Relaxed surfaces of Sc3NiC4 (Immm)

Miller indices refer to the conventional cell with roughly a = 3.4 Å, b = 4.4 Å, c = 12.0 Å. A slab's termination, or an adsorbate's site, needn't be the most stable one. Unless it was free, the lattice is the bulk crystal's, which may come from another functional.

A (112) slab (20 C, 5 Ni and 15 Sc atoms), relaxed in r2SCAN:
40
Lattice="5.5519 0 0 -0.6365 6.5088 0 0 0 26.7927" pbc="T T F"
C 3.111 1.992 7.814
C 4.331 1.567 8.219
Sc 0.978 2.519 8.198
Sc 1.979 6.428 8.433
Ni 4.8 6.439 8.627
C 0.364 4.747 8.735
Sc 3.794 3.884 8.815
C 1.578 4.392 9.432
C 1.218 1.022 9.89
Sc 4.461 1.436 10.625
C 2.225 0.582 10.785
Ni 2.788 5.408 10.865
Sc -0.007 5.367 10.97
C 3.902 3.64 11.15
Sc 1.704 2.814 11.252
C 5.05 3.286 11.963
C 3.927 6.362 12.352
Sc 2.348 0.339 13.089
C -0.501 5.974 13.191
Ni 0.636 4.265 13.396
Sc 3.412 4.265 13.396
C 1.774 2.557 13.602
Sc 5.113 1.683 13.704
C 2.898 2.169 14.441
C 1.775 5.245 14.829
Sc -0.431 5.717 15.541
C 2.923 4.891 15.642
Sc 1.28 3.164 15.823
Ni 4.037 3.123 15.928
C 5.236 1.44 16.008
Sc 3 0.586 16.168
C 0.691 1 16.902
C -0.305 4.139 17.36
Sc 3.031 4.647 17.977
C 0.909 3.784 18.057
Ni 2.024 2.092 18.165
Sc 4.845 2.103 18.36
C 3.131 0.455 18.574
Sc 0.295 6.012 18.595
C 4.35 0.03 18.979

A (001) slab (12 C, 3 Ni and 9 Sc atoms), relaxed in r2SCAN:
24
Lattice="3.4464 0 0 0 4.3526 0 0 0 31.1822" pbc="T T F"
Sc 1.723 0 7.525
C 0 1.463 8.146
C 0 2.89 8.146
Ni 0 0 9.677
Sc 1.723 2.176 9.669
C 0 1.45 11.139
C 0 2.902 11.139
Sc 1.723 0 11.886
Sc 0 2.176 13.368
C 1.723 0.727 14.121
C 1.723 3.626 14.121
Sc 0 0 15.591
Ni 1.723 2.176 15.591
C 1.723 0.727 17.061
C 1.723 3.626 17.061
Sc 0 2.176 17.814
Sc 1.723 0 19.296
C 0 1.45 20.044
C 0 2.902 20.044
Ni 0 0 21.505
Sc 1.723 2.176 21.513
C 0 1.463 23.036
C 0 2.89 23.036
Sc 1.723 0 23.657

A (110) slab (16 C, 4 Ni and 12 Sc atoms), relaxed in r2SCAN with the first 12 atoms held:
32
Lattice="5.5519 0 0 -2.7759 5.9214 0 0 0 24.8086" pbc="T T F"
C 4.548 1.469 11.051
C 1.772 4.452 11.051
Sc 2.343 2.22 11.503
Sc -0.433 3.702 11.503
C 0.137 1.469 11.955
C 2.913 4.452 11.955
Ni 1.273 0 12.854
Sc 4.049 0 12.854
C 2.409 1.469 13.753
C -0.367 4.452 13.753
Sc 0.203 2.22 14.205
Sc 2.979 3.702 14.205
Sc 2.432 0 7.487
Ni 5.338 0 7.812
C 1.029 1.504 8.435
C -1.747 4.418 8.435
Sc 4.404 2.224 8.796
Sc 1.628 3.697 8.796
C 2.209 1.517 9.234
C -0.567 4.404 9.234
Ni 3.438 0 10.031
Sc 0.63 0 10.226
C 3.529 1.474 14.675
C 0.753 4.447 14.675
Sc 1.882 0 15.551
Ni 4.699 0 15.565
C 0.215 1.48 16.517
C 2.991 4.441 16.517
Sc 3.597 2.136 16.879
Sc 0.821 3.785 16.879
C 1.445 1.659 16.999
C -1.331 4.262 16.999

A (114) slab (24 C, 6 Ni and 18 Sc atoms), relaxed in r2SCAN:
48
Lattice="5.5519 0 0 1.503 8.0166 0 0 0 25.8757" pbc="T T F"
C 1.394 0.903 7.546
Sc 6.277 8 7.56
C 2.45 0.13 7.69
Sc 3.144 2.447 7.931
C 3.641 4.592 7.931
Ni 5.881 2.363 8.089
C 4.877 4.095 8.192
Sc 1.55 4.918 8.508
Sc 4.351 6.174 9.317
C 6.639 7.027 9.53
C 1.77 3.018 9.666
Ni 4.145 0.802 9.908
Sc 1.276 0.67 9.966
C 2.194 6.395 10.227
C 2.844 2.344 10.327
Sc 5.049 3.27 10.451
Sc 2.311 4.359 11.463
C 5.227 1.222 11.632
C 4.522 5.245 11.598
Ni 3.398 6.891 11.931
Sc 6.164 6.927 11.881
C 0.787 0.606 12.285
C 5.654 4.636 12.264
Sc 2.98 1.437 12.447
Sc 5.754 2.578 13.429
C 2.396 3.408 13.591
C 4.583 7.395 13.612
Ni 1.287 5.14 13.945
Sc 4.073 5.104 13.995
C 3.507 2.793 14.244
C 5.715 6.787 14.278
Sc 2.374 7.672 14.413
Sc 3.685 0.745 15.425
C 0.338 1.671 15.548
C 2.491 5.636 15.648
Sc 1.907 3.344 15.909
Ni 4.589 3.212 15.967
C 1.412 0.997 16.21
C 3.598 5.004 16.346
Sc 5.886 5.857 16.558
Sc 3.135 7.114 17.368
C 5.36 7.936 17.684
Ni 2.853 1.651 17.786
Sc 5.59 1.568 17.945
C 6.597 7.439 17.945
C 0.732 3.884 18.186
C 1.789 3.111 18.33
Sc 3.96 4.031 18.315
